Relaxed crystal structures

Mg4Al3 (P6/mmm), relaxed in r2SCAN+rVV10:
{"group": "P6/mmm", "cell": {"a": 5.362, "c": 5.566}, "sites": [["Mg", "2c", "1/3", "2/3", 0], ["Mg", "2e", 0, 0, 0.248], ["Al", "3g", 0.5, 0, 0.5]]}

YCd4 (Imma), relaxed in r2SCAN+rVV10:
{"group": "Imma", "cell": {"a": 4.821, "b": 6.511, "c": 14.49}, "sites": [["Y", "4e", 0, 0.25, 0.3966], ["Cd", "4a", 0, 0, 0], ["Cd", "4e", 0, 0.25, 0.6163], ["Cd", "8h", 0, 0.0051, 0.1981]]}

YCd4 (I4/m), relaxed in r2SCAN+rVV10:
{"group": "I4/m", "cell": {"a": 6.833, "c": 4.833}, "sites": [["Y", "2a", 0, 0, 0], ["Cd", "8h", 0.1993, 0.4618, 0]]}

VZn2 (I4/mmm), relaxed in r2SCAN+rVV10:
{"group": "I4/mmm", "cell": {"a": 2.615, "c": 11.965}, "sites": [["V", "2a", 0, 0, 0], ["Zn", "4e", 0, 0, 0.3325]]}

VZn2 (Cmmm), relaxed in r2SCAN+rVV10:
{"group": "Cmmm", "cell": {"a": 11.527, "b": 3.639, "c": 3.943}, "sites": [["V", "4g", 0.3336, 0, 0], ["Zn", "4h", 0.1695, 0, 0.5], ["Zn", "2c", 0.5, 0, 0.5], ["Zn", "2a", 0, 0, 0]]}

Pt8Au (Immm), relaxed in r2SCAN+rVV10:
{"group": "Immm", "cell": {"a": 2.773, "b": 8.413, "c": 11.822}, "sites": [["Pt", "4g", 0, 0.3334, 0], ["Pt", "4i", 0, 0, 0.3336], ["Pt", "8l", 0, 0.3327, 0.332], ["Au", "2a", 0, 0, 0]]}

Pt8Au (P-3m1), relaxed in r2SCAN+rVV10:
{"group": "P-3m1", "cell": {"a": 2.783, "c": 20.577}, "sites": [["Au", "1a", 0, 0, 0], ["Pt", "2d", "1/3", "2/3", 0.1151], ["Pt", "2d", "1/3", "2/3", 0.7743], ["Pt", "2c", 0, 0, 0.3355], ["Pt", "2d", "1/3", "2/3", 0.4451]]}
